Relaxed structures: Im-3m W(110) on Im-3m V(110)

8 cells of W(110) on 9 of V(110), with [1-1-2] along [1-15]; the film is strained by +0.0% and +0.0% in the plane and +0.1% along its normal. The learned potential PET-MAD placed the film on the substrate, for up to three pairs of terminations. DFT then relaxed up to 6 Å on each side of the interface, with the rest of the substrate held and the rest of the film rigid, and the same atoms of each slab alone.

The interface (V54W48), relaxed in r2SCAN+rVV10:
102
Lattice="-2.5798 -7.2968 0 7.7394 0 0 0 0 38.4" pbc="T T F"
V -1.717 -6.093 7.338
V 0.862 -6.093 7.338
V 3.442 -6.093 7.338
V 0.003 -3.66 7.338
V 2.582 -3.66 7.338
V 5.162 -3.66 7.338
V 1.722 -1.228 7.338
V 4.302 -1.228 7.338
V 6.882 -1.228 7.338
V -0.859 -4.874 9.303
V 1.721 -4.874 9.303
V 4.3 -4.874 9.303
V 0.861 -2.441 9.303
V 3.44 -2.441 9.303
V 6.02 -2.441 9.303
V 0.001 -0.009 9.303
V 2.58 -0.009 9.303
V 5.16 -0.009 9.303
V -1.721 -6.082 11.437
V 0.859 -6.082 11.437
V 3.439 -6.082 11.437
V -0.001 -3.65 11.437
V 2.579 -3.65 11.437
V 5.159 -3.65 11.437
V 1.719 -1.218 11.437
V 4.299 -1.218 11.437
V 6.879 -1.218 11.437
V 1.692 -4.854 13.527
V 4.282 -4.856 13.491
V -0.861 -4.843 13.501
V 0.85 -2.427 13.508
V 3.451 -2.436 13.508
V 6.02 -2.431 13.479
V 0.018 -0.006 13.491
V 2.61 -0.008 13.527
V 5.162 -0.02 13.501
V -1.705 -6.05 15.55
V 0.862 -6.079 15.649
V 3.429 -6.106 15.55
V 2.547 -3.658 15.623
V 5.114 -3.683 15.565
V 0.003 -3.562 15.588
V 4.3 -1.299 15.588
V 1.756 -1.202 15.623
V 6.929 -1.177 15.565
V -2.164 -7.061 17.723
V 3.889 -5.095 17.723
V -1.088 -4.67 17.698
V 6.022 -2.43 17.726
V 5.395 -0.19 17.698
V 1.41 -4.84 17.787
V 3.408 -2.62 17.778
V 0.896 -2.239 17.778
V 2.895 -0.02 17.787
W 2.134 -6.501 20.015
W -0.408 -5.654 20.015
W 4.797 -4.666 19.997
W 2.213 -3.786 20.025
W -0.391 -2.942 20.013
W 4.697 -1.917 20.013
W 2.093 -1.073 20.025
W 7.249 -0.192 19.997
W 6.028 -3.801 22.236
W 3.446 -2.879 22.25
W 0.86 -1.98 22.25
W 6.018 -1.058 22.236
W -1.726 -6.539 22.25
W 3.453 -5.616 22.25
W 0.874 -4.714 22.258
W 3.433 -0.144 22.258
W 2.157 -6.534 24.482
W -0.43 -5.622 24.482
W 4.731 -4.707 24.477
W 2.153 -3.797 24.481
W -0.43 -2.886 24.48
W 4.737 -1.973 24.48
W 2.153 -1.062 24.481
W 7.314 -0.151 24.477
W -1.716 -6.534 26.715
W 3.443 -5.621 26.715
W 0.864 -4.709 26.715
W 6.023 -3.797 26.715
W 3.443 -2.885 26.715
W 0.864 -1.973 26.715
W 6.023 -1.061 26.715
W 3.443 -0.149 26.715
W 2.157 -6.532 28.943
W -0.423 -5.62 28.943
W 4.737 -4.708 28.943
W 2.157 -3.796 28.943
W -0.423 -2.884 28.943
W 4.737 -1.972 28.943
W 2.157 -1.06 28.943
W 7.317 -0.148 28.943
W -1.71 -6.532 31.094
W 3.45 -5.62 31.094
W 0.87 -4.708 31.094
W 6.03 -3.796 31.094
W 3.45 -2.884 31.094
W 0.87 -1.972 31.094
W 6.029 -1.06 31.094
W 3.45 -0.148 31.094

The strained slab of Im-3m W(110) alone (W48), relaxed in r2SCAN+rVV10:
48
Lattice="-2.5798 -7.2968 0 7.7394 0 0 0 0 24" pbc="T T F"
W 2.153 -6.532 6.478
W -0.427 -5.62 6.478
W 4.733 -4.707 6.477
W 2.153 -3.795 6.477
W -0.427 -2.883 6.477
W 4.733 -1.971 6.477
W 2.153 -1.059 6.477
W 7.312 -0.147 6.477
W -1.717 -6.532 8.639
W 3.442 -5.62 8.639
W 0.863 -4.708 8.639
W 6.022 -3.796 8.639
W 3.442 -2.884 8.639
W 0.863 -1.972 8.639
W 6.022 -1.06 8.639
W 3.442 -0.148 8.639
W 2.152 -6.532 10.888
W -0.428 -5.62 10.888
W 4.732 -4.708 10.888
W 2.152 -3.796 10.888
W -0.428 -2.884 10.888
W 4.732 -1.972 10.888
W 2.152 -1.06 10.888
W 7.311 -0.148 10.888
W -1.718 -6.532 13.12
W 3.441 -5.62 13.12
W 0.861 -4.708 13.12
W 6.021 -3.796 13.12
W 3.441 -2.884 13.12
W 0.861 -1.972 13.12
W 6.021 -1.06 13.12
W 3.441 -0.148 13.12
W 2.155 -6.531 15.347
W -0.425 -5.619 15.347
W 4.735 -4.707 15.347
W 2.155 -3.795 15.347
W -0.425 -2.883 15.347
W 4.735 -1.971 15.347
W 2.155 -1.059 15.347
W 7.315 -0.147 15.347
W -1.712 -6.531 17.499
W 3.448 -5.619 17.499
W 0.868 -4.707 17.499
W 6.027 -3.795 17.499
W 3.448 -2.883 17.499
W 0.868 -1.971 17.499
W 6.027 -1.059 17.499
W 3.448 -0.147 17.499
